Relaxed point defects in Zr2Al3C4 (P63/mmc)

Each is one defect in a periodic cell, named by the atoms that it adds and removes. Nearby atoms may have rearranged, and its site needn't be the most stable one. Unless it was free, the lattice is the bulk crystal's, which may come from another functional.

As in place of one C atom (Al42AsC55Zr28), relaxed in r2SCAN:
126
Lattice="-1.6743 -8.6999 0 -6.6972 5.7999 0 -10.0458 11.5999 -22.2276" pbc="T T T"
Zr -15.082 6.773 -20.977
Zr -11.717 6.844 -21.01
Zr -16.673 9.621 -21.002
Zr -10.044 9.65 -20.973
Zr -11.788 12.533 -21.005
Zr -15.055 12.576 -20.967
Zr -13.392 9.666 -20.936
C -16.716 7.705 -19.421
C -13.432 7.769 -19.418
C -10.035 7.774 -19.417
C -15.021 10.648 -19.415
C -11.733 10.585 -19.415
C -13.435 13.526 -19.418
As -11.72 4.835 -19.256
Al -15.082 8.733 -18.651
Al -11.743 8.671 -18.652
Al -13.358 11.596 -18.651
Al -15.068 14.503 -18.662
Al -11.717 2.562 -18.581
Al -13.689 5.969 -18.581
Al -9.755 5.972 -18.58
Al -11.721 4.835 -16.711
C -11.719 2.872 -16.619
C -13.422 5.815 -16.619
C -10.022 5.818 -16.619
C -15.07 8.707 -16.635
C -11.725 8.698 -16.635
C -8.372 8.702 -16.639
C -13.39 11.599 -16.635
Al -10.029 1.93 -16.459
Al -8.359 4.829 -16.467
Al -13.397 7.749 -16.465
Al -10.05 7.752 -16.469
Al -11.732 10.625 -16.469
Al -13.408 13.522 -16.466
Al -11.722 2.93 -14.62
Al -8.37 2.904 -14.606
Al -13.369 5.787 -14.62
Al -10.071 5.789 -14.62
Al -11.72 8.7 -14.606
Al -8.372 8.699 -14.61
Al -13.393 11.601 -14.607
C -8.37 -0.966 -14.006
C -10.047 1.937 -14.01
C -8.375 4.836 -14.004
C -13.393 7.732 -14.004
C -10.048 7.733 -14.004
C -11.719 10.636 -14.003
C -11.721 4.835 -13.939
Zr -8.366 0.965 -12.399
Zr -13.393 3.87 -12.387
Zr -10.05 3.869 -12.391
Zr -6.694 3.868 -12.386
Zr -11.72 6.764 -12.382
Zr -8.376 6.76 -12.394
Zr -10.045 9.67 -12.398
C -6.698 0.002 -11.103
C -11.723 2.902 -11.111
C -8.367 2.9 -11.115
C -10.046 5.799 -11.103
C -6.699 5.799 -11.107
C -11.719 8.703 -11.105
C -8.372 8.697 -11.119
Zr -8.38 -0.961 -9.815
Zr -10.045 1.931 -9.824
Zr -6.702 1.937 -9.805
Zr -11.723 4.829 -9.8
Zr -8.376 4.826 -9.812
Zr -5.017 4.836 -9.811
Zr -10.04 7.735 -9.807
C -8.382 0.969 -8.299
C -10.043 3.856 -8.293
C -10.035 9.671 -8.292
C -6.689 -1.933 -8.205
C -5.021 0.965 -8.203
C -6.702 3.857 -8.207
C -8.377 6.773 -8.228
Al -4.987 -2.919 -7.569
Al -10.044 0.03 -7.567
Al -6.736 0.021 -7.58
Al -8.406 2.875 -7.568
Al -4.987 2.919 -7.582
Al -10.038 5.762 -7.578
Al -6.706 5.803 -7.594
Al -6.696 -1.935 -5.71
Al -5.023 0.965 -5.712
Al -6.697 3.865 -5.707
Al -8.371 6.767 -5.658
C -5.022 -2.901 -5.575
C -10.044 0 -5.574
C -6.696 -0.002 -5.583
C -3.348 -0.001 -5.582
C -8.37 2.898 -5.575
C -5.022 2.898 -5.584
C -6.696 5.798 -5.59
Al -5.022 -4.835 -5.475
Al -8.368 0.965 -5.451
Al -10.045 3.866 -5.465
Al -3.346 -5.833 -3.577
Al -5.058 -2.884 -3.582
Al -6.662 -0.027 -3.592
Al -3.354 0.036 -3.59
Al -8.338 2.922 -3.581
Al -5.057 2.88 -3.596
Al -6.692 5.799 -3.603
C -8.358 0.962 -2.952
C -5.031 -4.84 -2.942
C -6.705 -1.937 -2.858
C -3.35 -1.925 -2.947
C -5.023 0.966 -2.858
C -1.668 0.96 -2.874
C -6.691 3.873 -2.861
Zr -6.709 -3.872 -1.359
Zr -3.354 -3.86 -1.363
Zr -1.674 -0.964 -1.353
Zr -6.689 1.929 -1.354
Zr -3.358 1.939 -1.353
Zr -8.368 -0.974 -1.34
Zr -5.019 -0.963 -1.344
C -5.013 -2.906 -0.054
C -1.677 -2.894 -0.056
C -3.35 -5.799 -0.047
C -6.699 0.002 -0.039
C -3.355 -0.003 -0.046
C -5.024 2.899 -0.049
C -6.695 5.801 -0.04
